Relaxed structures from a DFT study of gaseous Ru(O2CH)3; name: tris(formato)ruthenium

They can include metastable forms and fragments. An ion may have rearranged or come apart. Learned potentials proposed many of the starting structures.

The neutral form of Ru(O2CH)3 (3 C, 3 H, 6 O and 1 Ru atoms, doublet), relaxed in ωB97X-D3(BJ):
13
pbc="F F F"
Ru 0.001 0 0.001
O -1.97 -0.126 0.618
C -1.579 -0.449 1.778
O -0.331 -0.529 1.973
H -2.3 -0.653 2.589
O -0.426 -1.679 -1.13
C -0.328 -0.985 -2.185
O -0.05 0.243 -2.053
H -0.479 -1.434 -3.182
O 2.036 0.321 -0.182
C 1.907 1.434 0.407
O 0.742 1.768 0.776
H 2.776 2.09 0.59

The cation of Ru(O2CH)3 (3 C, 3 H, 6 O and 1 Ru atoms, charge +1, triplet), relaxed in ωB97X-D3(BJ):
13
pbc="F F F"
Ru -0.04 -0.038 0.064
O 0.115 -1.067 1.773
C -1.158 -1.059 1.895
O -1.782 -0.459 0.954
H -1.677 -1.531 2.745
O -0.29 -1.387 -1.344
C -0.549 -0.48 -2.231
O -0.523 0.699 -1.794
H -0.768 -0.742 -3.278
O 0.571 1.644 0.882
C 1.726 1.557 0.304
O 1.874 0.537 -0.417
H 2.501 2.327 0.445

The anion of Ru(O2CH)3 (3 C, 3 H, 6 O and 1 Ru atoms, charge -1, singlet), relaxed in ωB97X-D3(BJ):
13
pbc="F F F"
Ru 0 0 0
O 1.598 0.729 1.266
C 1.148 1.897 1.123
O 0.126 2.119 0.42
H 1.66 2.747 1.628
O -1.774 -0.064 1.239
C -2.464 -0.256 0.201
O -1.925 -0.322 -0.936
H -3.567 -0.369 0.291
O 0.489 -2.057 -0.47
C 1.316 -1.641 -1.325
O 1.488 -0.407 -1.518
H 1.906 -2.375 -1.919
